Relaxed structures from a DFT study of Pt on Te's site in free-standing monolayer 2H-MoTe2

They can include metastable forms and reference structures, such as a clean host or a free molecule. Learned potentials proposed many of the starting structures, and made any amorphous part.

A slab (Mo36PtTe71, charge +2), relaxed in r2SCAN+rVV10:
108
Lattice="21.2375 0 0 -10.6187 18.3922 0 0 0 20" pbc="T T F"
Te -1.783 5.127 8.132
Te -8.841 17.351 8.132
Te 0.003 2.046 8.202
Te 7.084 2.049 8.246
Te 17.697 2.049 8.187
Te 3.543 2.058 8.181
Te 1.783 5.105 8.182
Te 15.927 5.106 8.247
Te 3.547 8.176 8.246
Te 10.615 14.306 8.247
Te 8.854 17.368 8.189
Te 10.614 2.045 8.262
Te 14.157 2.052 8.261
Te 5.299 5.104 8.271
Te 8.845 5.11 8.265
Te 12.38 5.107 8.263
Te -3.548 8.17 8.254
Te 0.002 8.161 8.26
Te 7.077 8.171 8.265
Te 10.608 8.169 8.256
Te 14.146 8.174 8.257
Te -5.314 11.237 8.251
Te -1.77 11.243 8.251
Te 1.775 11.24 8.26
Te 5.307 11.235 8.262
Te 8.843 11.234 8.263
Te 12.382 11.23 8.257
Te -7.087 14.3 8.253
Te -3.537 14.303 8.251
Te 0.003 14.307 8.26
Te 3.546 14.309 8.265
Te 7.085 14.3 8.26
Te -5.32 17.38 8.26
Te -1.767 17.376 8.26
Te 1.776 17.375 8.264
Te 5.317 17.375 8.262
Mo 3.454 0.024 10.006
Mo 7.075 0.019 10.047
Mo 17.741 0.027 10.032
Mo 5.284 3.025 10.038
Mo 1.803 3.084 9.97
Mo 15.97 3.057 10.039
Mo -1.826 3.16 9.959
Mo -0.023 6.045 10.006
Mo -3.503 6.087 10.027
Mo 3.492 6.13 10.038
Mo -1.777 9.194 10.043
Mo 1.784 9.183 10.047
Mo -5.315 15.322 10.042
Mo -8.868 15.38 10.027
Mo 8.861 15.366 10.039
Mo -10.565 18.3 9.96
Mo 10.625 0.005 10.061
Mo 14.175 0.014 10.058
Mo 8.841 3.065 10.061
Mo 12.385 3.063 10.06
Mo 7.075 6.129 10.06
Mo 10.617 6.136 10.063
Mo 14.164 6.127 10.052
Mo 5.304 9.19 10.061
Mo 8.852 9.193 10.063
Mo 12.371 9.186 10.058
Mo 15.92 9.193 10.051
Mo -3.547 12.257 10.051
Mo 0 12.258 10.054
Mo 3.546 12.265 10.061
Mo 7.075 12.26 10.06
Mo 10.618 12.269 10.052
Mo 14.152 12.257 10.05
Mo -1.773 15.329 10.054
Mo 1.773 15.329 10.06
Mo 5.33 15.334 10.058
Pt -0.097 1.989 11.462
Te 3.466 2.039 11.827
Te 14.183 2.058 11.847
Te 17.773 2.06 11.835
Te 1.729 5.047 11.826
Te 5.279 5.092 11.824
Te 15.946 5.106 11.835
Te -3.535 8.147 11.828
Te -0.002 8.126 11.807
Te -1.773 11.232 11.848
Te 1.77 11.228 11.849
Te -7.1 14.323 11.828
Te -3.548 14.307 11.848
Te 7.103 14.319 11.847
Te 10.624 14.322 11.834
Te -5.353 17.393 11.806
Te -1.78 17.376 11.849
Te 5.341 17.389 11.84
Te 8.9 17.427 11.833
Te 7.058 2.045 11.854
Te 10.614 2.044 11.861
Te -1.739 5.071 11.857
Te 8.842 5.107 11.86
Te 12.39 5.109 11.856
Te 3.53 8.156 11.854
Te 7.074 8.169 11.86
Te 10.612 8.171 11.868
Te 14.154 8.172 11.852
Te -5.314 11.238 11.851
Te 5.307 11.236 11.861
Te 8.849 11.242 11.855
Te 12.384 11.238 11.851
Te -0.003 14.304 11.853
Te 3.55 14.311 11.856
Te -8.866 17.416 11.856
Te 1.78 17.377 11.856

A slab (Mo36PtTe71, charge +2, net moment 2 μB), relaxed in r2SCAN+rVV10:
108
Lattice="21.2375 0 0 -10.6187 18.3922 0 0 0 20" pbc="T T F"
Te 0.001 2.045 8.193
Te 10.62 2.047 8.242
Te 3.55 2.053 8.155
Te 7.084 2.052 8.236
Te 14.156 2.052 8.236
Te 17.69 2.053 8.155
Te -1.78 5.115 8.151
Te 1.783 5.114 8.152
Te 5.307 5.108 8.242
Te 8.854 5.113 8.244
Te 12.386 5.113 8.244
Te 15.933 5.108 8.242
Te -3.546 8.175 8.236
Te 0.001 8.163 8.246
Te 3.549 8.175 8.236
Te 7.085 8.177 8.243
Te 10.62 8.175 8.239
Te 14.155 8.177 8.243
Te -5.31 11.24 8.242
Te -1.77 11.239 8.24
Te 1.773 11.239 8.241
Te 5.313 11.239 8.242
Te 8.851 11.235 8.243
Te 12.389 11.235 8.243
Te -7.082 14.299 8.236
Te -3.541 14.305 8.241
Te 0.001 14.306 8.243
Te 3.544 14.305 8.241
Te 7.085 14.299 8.236
Te 10.62 14.31 8.241
Te -8.849 17.359 8.151
Te -5.318 17.378 8.246
Te -1.769 17.374 8.241
Te 1.772 17.374 8.241
Te 5.321 17.378 8.246
Te 8.852 17.359 8.153
Mo 3.475 0.038 10
Mo 7.075 0.015 10.033
Mo 10.62 0.006 10.04
Mo 14.166 0.015 10.033
Mo 17.765 0.038 10
Mo 5.274 3.045 10.02
Mo 15.966 3.045 10.02
Mo 1.837 3.108 9.954
Mo 8.849 3.069 10.04
Mo 12.392 3.069 10.04
Mo 19.402 3.11 9.954
Mo -3.499 6.111 10.02
Mo 0.001 6.055 9.999
Mo 3.503 6.11 10.02
Mo 7.078 6.13 10.038
Mo 10.62 6.141 10.044
Mo 14.162 6.131 10.037
Mo -5.31 9.194 10.04
Mo -1.778 9.186 10.032
Mo 1.781 9.186 10.033
Mo 5.313 9.194 10.04
Mo 8.858 9.193 10.044
Mo 12.383 9.193 10.043
Mo -7.081 12.262 10.04
Mo -3.542 12.26 10.04
Mo 0.001 12.258 10.039
Mo 3.545 12.26 10.04
Mo 7.084 12.262 10.04
Mo 10.62 12.265 10.037
Mo -5.323 15.326 10.033
Mo -1.773 15.33 10.039
Mo 1.775 15.33 10.039
Mo 5.326 15.326 10.033
Mo -8.847 15.371 10.019
Mo 8.85 15.37 10.02
Mo 10.621 18.313 9.953
Pt 0 2.041 11.439
Te 3.481 2.046 11.825
Te 10.62 2.047 11.84
Te 17.76 2.047 11.825
Te 7.06 2.052 11.828
Te 14.18 2.052 11.829
Te -1.739 5.059 11.827
Te 1.742 5.058 11.826
Te 5.293 5.1 11.814
Te 8.848 5.111 11.839
Te 12.392 5.111 11.839
Te 15.947 5.101 11.813
Te 0.001 8.131 11.8
Te -3.535 8.154 11.828
Te 3.537 8.153 11.828
Te 7.08 8.173 11.839
Te 10.62 8.176 11.849
Te 14.16 8.173 11.839
Te -5.309 11.24 11.839
Te -1.769 11.231 11.834
Te 1.772 11.231 11.834
Te 5.312 11.24 11.839
Te 8.853 11.242 11.839
Te 12.388 11.242 11.839
Te -7.095 14.32 11.827
Te -3.547 14.31 11.834
Te 0.001 14.306 11.835
Te 3.55 14.31 11.834
Te 7.098 14.32 11.828
Te 10.62 14.326 11.813
Te -8.878 17.422 11.827
Te -5.346 17.393 11.801
Te -1.776 17.377 11.834
Te 1.779 17.377 11.834
Te 5.348 17.393 11.802
Te 8.882 17.422 11.826

A slab (Mo36PtTe71), relaxed in r2SCAN+rVV10:
108
Lattice="21.2375 0 0 -10.6187 18.3922 0 0 0 20" pbc="T T F"
Te 0 2.044 8.172
Te 7.085 2.047 8.23
Te 14.153 2.046 8.23
Te 3.548 2.059 8.156
Te 17.69 2.058 8.156
Te -1.785 5.109 8.156
Te 1.787 5.109 8.156
Te 8.85 5.111 8.247
Te 12.388 5.111 8.246
Te -3.543 8.179 8.229
Te 3.545 8.179 8.23
Te 7.081 8.175 8.247
Te 14.158 8.175 8.246
Te -1.77 11.24 8.238
Te 1.771 11.24 8.238
Te 8.85 11.239 8.247
Te 12.389 11.239 8.247
Te -7.078 14.3 8.23
Te -3.54 14.306 8.238
Te 3.541 14.305 8.238
Te 7.079 14.3 8.23
Te -8.856 17.357 8.156
Te -1.769 17.372 8.238
Te 1.77 17.372 8.238
Te 8.857 17.357 8.156
Te 10.619 2.046 8.26
Te 5.306 5.108 8.257
Te 15.932 5.107 8.256
Te 0.001 8.162 8.252
Te 10.62 8.175 8.263
Te -5.31 11.24 8.26
Te 5.312 11.24 8.26
Te 0.001 14.306 8.255
Te 10.62 14.31 8.257
Te -5.32 17.378 8.253
Te 5.321 17.377 8.252
Mo 1.802 3.084 9.937
Mo 19.436 3.084 9.937
Mo 10.619 18.355 9.937
Mo 3.47 0.041 9.991
Mo 7.086 0.017 10.03
Mo 14.152 0.016 10.03
Mo 17.767 0.04 9.991
Mo 5.288 3.029 10.018
Mo 15.95 3.029 10.017
Mo 8.834 3.071 10.043
Mo 12.405 3.071 10.043
Mo -3.496 6.131 10.016
Mo 0 6.051 9.991
Mo 3.497 6.132 10.017
Mo 7.087 6.136 10.042
Mo 10.62 6.121 10.049
Mo 14.152 6.135 10.041
Mo -1.786 9.195 10.03
Mo 1.787 9.195 10.03
Mo 5.307 9.181 10.043
Mo 8.841 9.202 10.049
Mo 12.398 9.202 10.048
Mo 15.932 9.181 10.042
Mo 0.001 12.248 10.038
Mo -3.529 12.268 10.04
Mo 3.53 12.268 10.04
Mo 7.092 12.273 10.043
Mo 10.62 12.254 10.041
Mo 14.147 12.273 10.043
Mo -5.319 15.314 10.03
Mo -1.782 15.335 10.038
Mo 1.783 15.335 10.038
Mo 5.32 15.314 10.03
Mo -8.827 15.364 10.018
Mo 8.828 15.364 10.017
Mo 0 18.381 10.041
Pt 0 2.044 11.523
Te 3.463 2.048 11.804
Te 7.056 2.045 11.833
Te 10.619 2.043 11.826
Te 14.182 2.045 11.833
Te 17.775 2.048 11.804
Te -1.735 5.041 11.803
Te 1.735 5.041 11.804
Te 5.285 5.095 11.799
Te 8.843 5.107 11.844
Te 12.396 5.107 11.844
Te 15.954 5.095 11.799
Te 0 8.125 11.783
Te -3.528 8.154 11.832
Te 3.529 8.155 11.833
Te 7.075 8.171 11.844
Te 10.62 8.175 11.835
Te 14.165 8.171 11.844
Te -5.308 11.241 11.825
Te -1.767 11.23 11.835
Te 1.769 11.23 11.835
Te 5.309 11.241 11.825
Te 8.851 11.247 11.844
Te 12.389 11.247 11.844
Te -7.091 14.325 11.833
Te -3.547 14.312 11.835
Te 0.001 14.306 11.821
Te 3.548 14.312 11.835
Te 7.092 14.325 11.833
Te 10.619 14.334 11.799
Te -8.89 17.435 11.804
Te -5.352 17.396 11.784
Te -1.779 17.375 11.835
Te 1.78 17.375 11.835
Te 5.353 17.396 11.784
Te 8.891 17.435 11.803

A slab (Mo36PtTe71, net moment 2 μB), relaxed in r2SCAN+rVV10:
108
Lattice="21.2375 0 0 -10.6187 18.3922 0 0 0 20" pbc="T T F"
Te -1.792 5.177 8.123
Te -8.802 17.318 8.123
Te -0.02 2.033 8.207
Te 17.689 2.039 8.236
Te 3.529 2.052 8.213
Te 1.771 5.096 8.213
Te 8.84 17.365 8.236
Te 7.079 2.048 8.266
Te 10.614 2.048 8.289
Te 14.156 2.051 8.276
Te 5.294 5.1 8.296
Te 8.841 5.109 8.285
Te 12.382 5.11 8.282
Te 15.927 5.121 8.263
Te -3.547 8.197 8.256
Te 0.008 8.178 8.275
Te 3.543 8.173 8.266
Te 7.075 8.168 8.285
Te 10.611 8.17 8.286
Te 14.152 8.179 8.269
Te -5.303 11.244 8.272
Te 1.778 11.247 8.272
Te 5.311 11.233 8.288
Te 8.847 11.234 8.282
Te 12.39 11.232 8.269
Te -1.761 11.251 8.262
Te -7.063 14.288 8.256
Te -3.526 14.307 8.262
Te 0.01 14.311 8.281
Te 3.548 14.306 8.282
Te 7.084 14.3 8.276
Te 10.628 14.299 8.262
Te -5.302 17.376 8.275
Te -1.76 17.374 8.272
Te 1.775 17.377 8.282
Te 5.298 17.364 8.262
Mo 3.477 0.006 10.019
Mo 1.765 3.062 9.991
Mo -1.811 3.243 9.956
Mo -3.505 6.137 10.033
Mo -0.026 6.074 10.019
Mo -8.827 15.354 10.033
Mo -10.486 18.269 9.957
Mo 7.093 0.014 10.062
Mo 10.621 0 10.076
Mo 14.173 0.005 10.072
Mo 5.282 3.023 10.058
Mo 8.832 3.067 10.079
Mo 12.392 3.068 10.077
Mo 15.941 3.079 10.051
Mo 3.489 6.129 10.058
Mo 7.074 6.128 10.08
Mo 10.613 6.127 10.08
Mo 14.161 6.141 10.065
Mo -1.778 9.208 10.052
Mo 1.789 9.201 10.062
Mo 5.303 9.181 10.078
Mo 8.843 9.194 10.08
Mo 12.388 9.196 10.072
Mo 15.924 9.198 10.063
Mo -3.527 12.269 10.063
Mo 0.005 12.259 10.068
Mo 3.541 12.264 10.076
Mo 7.083 12.263 10.076
Mo 10.629 12.259 10.064
Mo 14.158 12.258 10.062
Mo -5.304 15.315 10.052
Mo -1.769 15.333 10.068
Mo 1.781 15.333 10.076
Mo 5.321 15.338 10.072
Mo 8.868 15.332 10.051
Mo 7.063 18.383 10.051
Pt -0.172 1.945 11.412
Te 3.451 2.026 11.832
Te 17.772 2.071 11.813
Te 1.71 5.041 11.832
Te 5.272 5.088 11.841
Te 15.954 5.123 11.838
Te 0.001 8.143 11.814
Te -3.533 8.17 11.844
Te -7.08 14.313 11.844
Te 10.644 14.321 11.838
Te -5.337 17.387 11.814
Te 8.909 17.421 11.813
Te 7.055 2.04 11.869
Te 10.615 2.047 11.868
Te 14.185 2.057 11.861
Te -1.749 5.112 11.875
Te 8.839 5.106 11.877
Te 12.397 5.113 11.868
Te 3.524 8.155 11.869
Te 7.072 8.168 11.877
Te 10.618 8.174 11.87
Te 14.162 8.178 11.865
Te -5.303 11.244 11.854
Te -1.766 11.237 11.86
Te 1.77 11.236 11.866
Te 5.311 11.235 11.868
Te 8.856 11.245 11.867
Te 12.393 11.242 11.865
Te -3.54 14.31 11.86
Te 0.003 14.307 11.861
Te 3.552 14.309 11.869
Te 7.104 14.322 11.86
Te -8.836 17.387 11.875
Te -1.774 17.373 11.867
Te 1.779 17.379 11.869
Te 5.321 17.377 11.871

A slab (Mo36PtTe71, charge +1, net moment 1 μB), relaxed in r2SCAN+rVV10:
108
Lattice="21.2375 0 0 -10.6187 18.3922 0 0 0 20" pbc="T T F"
Te -1.785 5.124 8.141
Te -8.844 17.35 8.142
Te 0.007 2.048 8.192
Te 7.085 2.049 8.244
Te 3.545 2.058 8.178
Te 17.694 2.056 8.189
Te 1.785 5.108 8.177
Te -3.547 8.175 8.246
Te 3.547 8.177 8.244
Te -1.769 11.242 8.248
Te -7.082 14.299 8.247
Te -3.537 14.305 8.248
Te 8.857 17.362 8.189
Te 10.616 2.047 8.268
Te 14.154 2.05 8.253
Te 5.303 5.105 8.272
Te 8.847 5.11 8.262
Te 12.382 5.109 8.261
Te 15.927 5.109 8.255
Te 0.003 8.163 8.261
Te 7.079 8.172 8.261
Te 10.613 8.171 8.266
Te 14.15 8.175 8.254
Te -5.311 11.239 8.26
Te 1.775 11.241 8.255
Te 5.31 11.236 8.267
Te 8.846 11.235 8.261
Te 12.385 11.233 8.254
Te 0.004 14.308 8.264
Te 3.547 14.308 8.261
Te 7.082 14.299 8.253
Te 10.618 14.304 8.254
Te -5.318 17.379 8.261
Te -1.766 17.374 8.255
Te 1.776 17.376 8.261
Te 5.318 17.376 8.26
Mo 3.459 0.027 10.003
Mo 7.082 0.019 10.044
Mo 17.746 0.028 10.022
Mo 5.287 3.026 10.035
Mo -1.806 3.141 9.956
Mo 1.801 3.085 9.963
Mo 15.954 3.051 10.036
Mo -0.016 6.047 10.003
Mo -3.501 6.109 10.026
Mo 3.494 6.131 10.035
Mo -1.782 9.195 10.04
Mo 1.788 9.19 10.044
Mo 15.923 9.186 10.049
Mo -3.535 12.264 10.049
Mo 14.147 12.263 10.049
Mo -5.317 15.318 10.04
Mo -8.85 15.372 10.026
Mo 8.85 15.356 10.036
Mo -10.572 18.323 9.957
Mo 10.622 -0.001 10.057
Mo 14.171 0.016 10.053
Mo 8.836 3.069 10.058
Mo 12.395 3.068 10.058
Mo 7.081 6.132 10.057
Mo 10.616 6.128 10.061
Mo 14.158 6.134 10.051
Mo 5.306 9.184 10.058
Mo 8.845 9.196 10.061
Mo 12.386 9.195 10.057
Mo 0.001 12.253 10.051
Mo 3.54 12.265 10.057
Mo 7.084 12.266 10.058
Mo 10.621 12.26 10.051
Mo -1.777 15.332 10.051
Mo 1.781 15.333 10.057
Mo 5.329 15.331 10.052
Pt -0.066 2.006 11.486
Te 3.465 2.041 11.82
Te 10.616 2.045 11.85
Te 14.181 2.054 11.848
Te 17.772 2.06 11.822
Te 1.729 5.047 11.821
Te -1.74 5.068 11.842
Te 5.282 5.094 11.818
Te 15.947 5.106 11.824
Te -0.001 8.127 11.798
Te -3.533 8.153 11.832
Te -5.31 11.239 11.84
Te -1.77 11.231 11.846
Te 1.769 11.23 11.847
Te 5.309 11.237 11.85
Te -7.095 14.322 11.832
Te -3.548 14.31 11.846
Te 0 14.305 11.842
Te 7.099 14.32 11.847
Te 10.626 14.323 11.825
Te -8.87 17.417 11.843
Te -5.351 17.394 11.799
Te -1.779 17.375 11.847
Te 5.345 17.391 11.828
Te 8.9 17.426 11.822
Te 7.058 2.045 11.85
Te 8.842 5.108 11.859
Te 12.392 5.11 11.854
Te 3.529 8.156 11.85
Te 7.074 8.17 11.859
Te 10.616 8.173 11.856
Te 14.159 8.173 11.853
Te 8.851 11.243 11.854
Te 12.387 11.241 11.852
Te 3.551 14.311 11.851
Te 1.781 17.378 11.851

A slab (Mo36PtTe71, charge +1, net moment 1 μB), relaxed in r2SCAN+rVV10:
108
Lattice="21.2375 0 0 -10.6187 18.3922 0 0 0 20" pbc="T T F"
Te 1.785 5.124 8.14
Te 8.845 17.352 8.14
Te 14.152 2.05 8.244
Te -0.009 2.05 8.192
Te 3.542 2.056 8.189
Te 17.691 2.06 8.177
Te -1.786 5.11 8.174
Te -3.547 8.179 8.243
Te 3.547 8.176 8.246
Te 1.769 11.243 8.248
Te 3.538 14.307 8.248
Te 7.083 14.3 8.247
Te -8.857 17.363 8.187
Te 10.621 2.048 8.269
Te 7.083 2.051 8.253
Te 5.31 5.11 8.255
Te 8.855 5.11 8.262
Te 12.39 5.111 8.263
Te 15.934 5.106 8.273
Te -0.003 8.163 8.262
Te 7.087 8.176 8.255
Te 10.624 8.172 8.267
Te 14.158 8.174 8.263
Te -5.311 11.237 8.269
Te -1.774 11.243 8.255
Te 5.311 11.24 8.261
Te 8.853 11.234 8.255
Te 12.391 11.236 8.262
Te -7.083 14.3 8.254
Te -3.547 14.309 8.261
Te -0.004 14.309 8.265
Te 10.619 14.305 8.254
Te -5.318 17.377 8.26
Te -1.775 17.377 8.261
Te 1.767 17.376 8.256
Te 5.319 17.381 8.262
Mo 3.491 0.028 10.022
Mo 14.156 0.021 10.045
Mo 17.78 0.03 10.003
Mo 15.95 3.026 10.035
Mo 1.804 3.142 9.956
Mo 5.284 3.052 10.036
Mo 19.434 3.089 9.961
Mo 0.015 6.046 10.002
Mo -3.493 6.133 10.034
Mo 3.5 6.11 10.026
Mo -1.788 9.192 10.044
Mo 1.782 9.195 10.039
Mo 3.536 12.266 10.049
Mo 5.317 15.32 10.04
Mo -8.851 15.358 10.036
Mo 8.851 15.374 10.026
Mo 10.573 18.324 9.956
Mo 7.067 0.016 10.053
Mo 10.616 0 10.058
Mo 8.842 3.069 10.059
Mo 12.401 3.07 10.059
Mo 7.079 6.134 10.052
Mo 10.621 6.129 10.063
Mo 14.156 6.134 10.058
Mo 5.314 9.187 10.05
Mo 8.852 9.196 10.059
Mo 12.392 9.197 10.063
Mo 15.931 9.185 10.059
Mo -7.084 12.267 10.059
Mo -3.539 12.266 10.058
Mo -0.001 12.254 10.051
Mo 7.091 12.264 10.05
Mo 10.617 12.262 10.052
Mo -5.328 15.332 10.053
Mo -1.78 15.334 10.057
Mo 1.778 15.333 10.052
Pt 0.062 2.007 11.482
Te 17.773 2.043 11.82
Te 3.465 2.061 11.82
Te 7.056 2.055 11.848
Te -1.73 5.049 11.821
Te 1.739 5.068 11.843
Te 5.289 5.107 11.824
Te 15.956 5.094 11.818
Te 0.001 8.127 11.797
Te 3.533 8.154 11.833
Te -1.769 11.231 11.848
Te 1.77 11.232 11.846
Te 5.31 11.24 11.84
Te -7.099 14.322 11.847
Te 0.001 14.306 11.842
Te 3.548 14.311 11.846
Te 7.096 14.324 11.832
Te 10.612 14.325 11.825
Te -8.9 17.427 11.822
Te -5.345 17.392 11.828
Te 1.779 17.376 11.848
Te 5.352 17.396 11.798
Te 8.871 17.42 11.843
Te 10.621 2.046 11.851
Te 14.179 2.046 11.851
Te 8.845 5.111 11.856
Te 12.395 5.109 11.86
Te -3.529 8.157 11.85
Te 7.079 8.173 11.853
Te 10.621 8.174 11.857
Te 14.163 8.171 11.86
Te -5.309 11.238 11.85
Te 8.851 11.243 11.854
Te 12.386 11.245 11.856
Te -3.551 14.313 11.852
Te -1.781 17.379 11.852

A slab (Mo36PtTe71, charge +1, net moment 3 μB), relaxed in r2SCAN+rVV10:
108
Lattice="21.2375 0 0 -10.6187 18.3922 0 0 0 20" pbc="T T F"
Te -1.785 5.176 8.136
Te -8.804 17.324 8.139
Te -0.021 2.034 8.206
Te 17.68 2.03 8.217
Te 3.527 2.05 8.2
Te 1.77 5.099 8.198
Te 5.293 17.36 8.243
Te 8.828 17.359 8.216
Te 10.616 2.049 8.262
Te 7.072 2.054 8.263
Te 14.157 2.051 8.263
Te 5.302 5.105 8.257
Te 8.848 5.112 8.266
Te 12.386 5.113 8.268
Te 15.932 5.12 8.253
Te -3.549 8.195 8.251
Te 0.004 8.18 8.26
Te 3.545 8.165 8.264
Te 7.082 8.172 8.266
Te 10.619 8.174 8.262
Te 14.155 8.18 8.261
Te -5.306 11.242 8.26
Te -1.767 11.246 8.258
Te 1.775 11.242 8.259
Te 5.312 11.234 8.264
Te 8.851 11.235 8.268
Te 12.392 11.233 8.262
Te -7.068 14.286 8.251
Te -3.534 14.306 8.258
Te 0.004 14.308 8.262
Te 3.544 14.301 8.268
Te 7.084 14.298 8.264
Te 10.63 14.301 8.253
Te -5.305 17.372 8.259
Te -1.767 17.374 8.258
Te 1.769 17.376 8.267
Mo 3.496 0.017 10.02
Mo 1.793 3.085 10.003
Mo 5.265 3.06 10.046
Mo 15.947 3.077 10.041
Mo -1.834 3.223 9.955
Mo -3.506 6.136 10.032
Mo -0.005 6.087 10.02
Mo 3.512 6.096 10.047
Mo -1.776 9.195 10.049
Mo -5.315 15.323 10.048
Mo 8.868 15.336 10.041
Mo -8.829 15.353 10.032
Mo -10.522 18.261 9.956
Mo 7.059 18.377 10.036
Mo 7.079 0.007 10.051
Mo 10.614 0.008 10.059
Mo 14.173 0.001 10.056
Mo 8.845 3.07 10.059
Mo 12.387 3.066 10.06
Mo 7.067 6.124 10.059
Mo 10.616 6.138 10.062
Mo 14.167 6.138 10.055
Mo -5.313 9.202 10.057
Mo 1.777 9.194 10.053
Mo 5.312 9.19 10.061
Mo 8.854 9.19 10.063
Mo 12.386 9.193 10.061
Mo -7.076 12.256 10.057
Mo -3.537 12.264 10.057
Mo 0.004 12.261 10.057
Mo 3.545 12.254 10.061
Mo 7.08 12.258 10.061
Mo 10.628 12.264 10.055
Mo -1.769 15.331 10.056
Mo 1.773 15.328 10.06
Mo 5.317 15.337 10.057
Pt -0.11 1.984 11.376
Te 3.472 2.034 11.843
Te 7.054 2.05 11.843
Te 14.18 2.054 11.845
Te 17.759 2.055 11.813
Te 1.727 5.059 11.847
Te 5.29 5.098 11.849
Te 15.952 5.118 11.834
Te -3.537 8.17 11.843
Te 0.002 8.15 11.823
Te 3.533 8.151 11.844
Te -7.083 14.31 11.843
Te -3.543 14.311 11.85
Te 7.099 14.317 11.846
Te 10.638 14.32 11.835
Te -5.331 17.385 11.822
Te 8.888 17.413 11.815
Te 10.616 2.048 11.858
Te -1.746 5.109 11.864
Te 8.844 5.11 11.857
Te 12.394 5.112 11.852
Te 7.079 8.169 11.858
Te 10.62 8.174 11.864
Te 14.16 8.176 11.857
Te -5.305 11.243 11.856
Te -1.767 11.236 11.851
Te 1.771 11.235 11.855
Te 5.312 11.235 11.859
Te 8.855 11.242 11.854
Te 12.391 11.239 11.856
Te 0.001 14.307 11.853
Te 3.547 14.305 11.852
Te -8.842 17.391 11.863
Te -1.775 17.376 11.853
Te 1.773 17.378 11.851
Te 5.313 17.372 11.86

A slab (Mo36PtTe71, charge +1, net moment 3 μB), relaxed in HSE06:
108
Lattice="21.0747 0 0 -10.5374 18.2512 0 0 0 20" pbc="T T F"
Te -1.773 5.137 8.139
Te -8.732 17.19 8.14
Te -0.019 2.018 8.233
Te 3.502 2.038 8.206
Te 17.536 2.011 8.225
Te 1.76 5.057 8.205
Te 5.238 17.22 8.238
Te 8.754 17.223 8.225
Te 7.016 2.04 8.276
Te 10.53 2.033 8.27
Te 14.041 2.033 8.266
Te 5.264 5.068 8.26
Te 8.779 5.075 8.274
Te 12.29 5.073 8.274
Te 15.808 5.084 8.255
Te -3.523 8.133 8.254
Te 0.004 8.114 8.269
Te 3.518 8.099 8.276
Te 7.028 8.108 8.274
Te 10.536 8.111 8.269
Te 14.045 8.118 8.264
Te 5.269 11.145 8.27
Te 8.782 11.149 8.274
Te 12.296 11.146 8.264
Te -5.265 11.156 8.265
Te -1.753 11.159 8.265
Te 1.759 11.153 8.266
Te -7.012 14.176 8.254
Te -3.507 14.196 8.265
Te 0.001 14.196 8.271
Te 3.511 14.188 8.274
Te 7.025 14.185 8.267
Te 10.55 14.191 8.255
Te -5.266 17.24 8.269
Te -1.755 17.24 8.266
Te 1.749 17.24 8.275
Mo 3.471 0.029 10.021
Mo 5.219 3.047 10.05
Mo 1.793 3.065 10.008
Mo 15.814 3.058 10.035
Mo -1.821 3.209 9.955
Mo 0.004 6.034 10.021
Mo 3.492 6.039 10.049
Mo -3.481 6.092 10.029
Mo -1.765 9.123 10.047
Mo -8.759 15.233 10.029
Mo -5.276 15.204 10.047
Mo 8.798 15.209 10.035
Mo -10.428 18.114 9.955
Mo 6.982 18.226 10.029
Mo 7.024 0.005 10.053
Mo 10.529 0.008 10.061
Mo 8.777 3.05 10.062
Mo 12.288 3.04 10.059
Mo 7.011 6.076 10.062
Mo 10.534 6.091 10.063
Mo 14.058 6.093 10.051
Mo -5.273 9.13 10.054
Mo 1.76 9.123 10.053
Mo 5.273 9.118 10.062
Mo 8.785 9.119 10.063
Mo 12.291 9.124 10.059
Mo -7.024 12.162 10.054
Mo -3.51 12.169 10.055
Mo 0.003 12.165 10.058
Mo 3.515 12.157 10.061
Mo 7.021 12.164 10.059
Mo 10.549 12.171 10.051
Mo -1.757 15.214 10.058
Mo 1.755 15.209 10.06
Mo 5.271 15.22 10.053
Mo 3.524 18.248 10.053
Pt -0.108 1.967 11.401
Te 3.451 2.02 11.845
Te 6.999 2.036 11.835
Te 14.067 2.037 11.834
Te 17.608 2.034 11.793
Te 1.718 5.022 11.845
Te 12.301 5.073 11.843
Te 15.829 5.08 11.823
Te -3.513 8.108 11.834
Te 0 8.086 11.814
Te 3.506 8.086 11.835
Te 14.051 8.114 11.846
Te -1.755 11.148 11.842
Te 1.756 11.146 11.849
Te -5.266 11.155 11.845
Te 8.787 11.158 11.843
Te 12.296 11.154 11.846
Te -7.029 14.198 11.834
Te -3.517 14.199 11.842
Te -0.002 14.195 11.847
Te 3.518 14.193 11.843
Te 7.041 14.206 11.834
Te 10.557 14.21 11.823
Te -1.763 17.241 11.849
Te 1.756 17.243 11.842
Te -5.292 17.25 11.815
Te 8.808 17.273 11.794
Te 10.533 2.033 11.852
Te -1.736 5.074 11.861
Te 5.253 5.061 11.851
Te 8.778 5.073 11.852
Te 7.026 8.107 11.852
Te 10.54 8.113 11.855
Te 5.27 11.148 11.852
Te 5.261 17.233 11.854
Te -8.768 17.253 11.861
